Relaxed structures: F-43m CuI(110) on Pnma SnSe(100)

3 cells of CuI(110) on 4 of SnSe(100), with [1-10] along [010]; the film is strained by +2.7% and −2.8% in the plane and −0.5% along its normal. The learned potential PET-MAD placed the film on the substrate, for up to three pairs of terminations. DFT then relaxed up to 6 Å on each side of the interface, with the rest of the substrate held and the rest of the film rigid, and the same atoms of each slab alone.

The interface (27 Cu, 27 I, 32 Se and 32 Sn atoms), relaxed in r2SCAN+rVV10:
118
Lattice="4.1122 0 0 0 18.4323 0 0 0 53.76" pbc="T T F"
Sn 3.068 4.126 6.674
Sn 3.068 8.734 6.674
Sn 3.068 13.342 6.674
Sn 3.068 17.95 6.674
Se 1.012 2.27 6.979
Se 1.012 6.878 6.979
Se 1.012 11.486 6.979
Se 1.012 16.095 6.979
Se 3.067 4.575 9.376
Se 3.067 9.184 9.376
Se 3.067 13.792 9.376
Se 3.067 18.4 9.376
Sn 1.01 1.81 9.678
Sn 1.01 6.418 9.678
Sn 1.01 11.026 9.678
Sn 1.01 15.634 9.678
Sn 3.084 2.869 12.438
Sn 3.084 7.477 12.438
Sn 3.084 12.085 12.438
Sn 3.084 16.693 12.438
Se 1.028 0.089 12.773
Se 1.028 4.697 12.773
Se 1.028 9.305 12.773
Se 1.028 13.913 12.773
Se 3.084 2.393 15.162
Se 3.084 7.001 15.162
Se 3.084 11.609 15.162
Se 3.084 16.217 15.162
Sn 1.028 0.565 15.498
Sn 1.028 5.173 15.498
Sn 1.028 9.781 15.498
Sn 1.028 14.389 15.498
Sn 3.084 4.043 18.181
Sn 3.084 8.651 18.181
Sn 3.084 13.259 18.181
Sn 3.084 17.868 18.181
Se 1.028 2.216 18.516
Se 1.028 6.824 18.516
Se 1.028 11.432 18.516
Se 1.028 16.04 18.516
Se 3.084 4.519 20.905
Se 3.084 9.128 20.905
Se 3.084 13.736 20.905
Se 3.084 18.344 20.905
Sn 1.028 1.739 21.241
Sn 1.028 6.347 21.241
Sn 1.028 10.956 21.241
Sn 1.028 15.563 21.241
Sn 3.143 2.875 23.951
Sn 3.101 7.432 23.966
Sn 3.04 12.004 23.966
Sn 3.039 16.596 24.014
Se 1.016 0.019 24.307
Se 1.079 4.694 24.253
Se 1.037 9.272 24.271
Se 0.975 13.844 24.371
Se 3.055 11.536 26.646
Se 3.186 2.455 26.7
Se 3.14 7.001 26.671
Se 3.011 15.992 26.732
Sn 1.15 0.642 26.939
Sn 1.091 5.146 26.988
Sn 1.003 9.657 26.99
Sn 0.991 14.104 27.097
Cu 2.107 17.235 28.564
I 0.065 17.458 30.146
I 0.123 11.39 30.187
I 3.572 5.225 30.252
Cu 2.184 11.94 31.644
Cu 1.505 5.718 31.738
I 2.048 2.038 32.185
Cu 0.035 3.616 32.235
I 2.046 14.461 32.223
I 1.766 8.316 32.25
Cu 3.788 9.943 32.265
Cu 4.097 16.017 32.267
Cu 1.921 6.657 34.199
Cu 1.972 12.842 34.194
Cu 1.994 0.575 34.266
I 3.988 5.101 34.405
I 4.019 11.292 34.449
I 4.052 17.422 34.406
I 1.968 1.98 36.458
Cu 4.024 3.549 36.458
I 1.968 8.124 36.458
Cu 4.024 9.693 36.458
I 1.968 14.268 36.458
Cu 4.024 15.837 36.458
Cu 1.967 0.477 38.564
I 4.024 5.052 38.564
Cu 1.967 6.621 38.564
I 4.024 11.197 38.564
Cu 1.967 12.765 38.564
I 4.024 17.341 38.564
I 1.968 1.98 40.67
Cu 4.024 3.549 40.67
I 1.968 8.124 40.67
Cu 4.024 9.693 40.67
I 1.968 14.268 40.67
Cu 4.024 15.837 40.67
I 4.027 5.169 42.675
I 4.027 11.313 42.675
I 4.027 17.457 42.675
Cu 1.969 0.566 42.975
Cu 1.969 6.71 42.975
Cu 1.969 12.855 42.975
I 1.995 2.257 44.856
Cu 4.067 3.949 44.935
I 1.995 8.401 44.856
Cu 4.067 10.093 44.935
I 1.995 14.545 44.856
Cu 4.067 16.237 44.935
Cu 1.926 5.933 45.67
Cu 1.926 12.077 45.67
Cu 1.926 18.221 45.67
I 3.987 5.298 47.065
I 3.987 11.442 47.065
I 3.987 17.586 47.065

The strained slab of F-43m CuI(110) alone (27 Cu and 27 I atoms), relaxed in r2SCAN+rVV10:
54
Lattice="4.1122 0 0 0 18.4323 0 0 0 30.24" pbc="T T F"
I 0.089 5.257 6.633
I 3.861 11.386 6.654
I 3.795 17.547 6.655
Cu 2.147 5.896 8.022
Cu 1.785 12.071 8.019
Cu 1.731 18.216 8.025
I 1.847 2.236 8.822
Cu 3.867 3.905 8.753
I 2.154 8.357 8.819
Cu 0.167 10.023 8.756
I 2.067 14.508 8.817
Cu 0.091 16.179 8.754
Cu 1.936 0.54 10.717
Cu 1.985 6.682 10.723
Cu 1.977 12.823 10.72
I 4.04 5.143 11
I 4.046 11.282 10.992
I 3.997 17.43 10.994
I 1.972 1.963 13.012
Cu 4.027 3.531 13.012
I 1.972 8.107 13.012
Cu 4.027 9.676 13.012
I 1.972 14.251 13.012
Cu 4.027 15.82 13.012
Cu 1.971 0.46 15.119
I 4.028 5.035 15.119
Cu 1.971 6.604 15.119
I 4.028 11.179 15.119
Cu 1.971 12.748 15.119
I 4.028 17.323 15.119
I 1.972 1.963 17.225
Cu 4.027 3.531 17.225
I 1.972 8.107 17.225
Cu 4.027 9.676 17.225
I 1.972 14.251 17.225
Cu 4.027 15.82 17.225
I 4.03 5.152 19.229
I 4.03 11.296 19.229
I 4.03 17.44 19.229
Cu 1.972 0.549 19.53
Cu 1.972 6.693 19.53
Cu 1.972 12.837 19.53
I 1.998 2.24 21.41
I 1.998 8.384 21.41
I 1.998 14.528 21.41
Cu 4.071 3.932 21.489
Cu 4.071 10.076 21.489
Cu 4.071 16.22 21.489
Cu 1.93 5.916 22.225
Cu 1.93 12.06 22.225
Cu 1.93 18.204 22.225
I 3.991 5.281 23.62
I 3.991 11.425 23.62
I 3.991 17.569 23.62
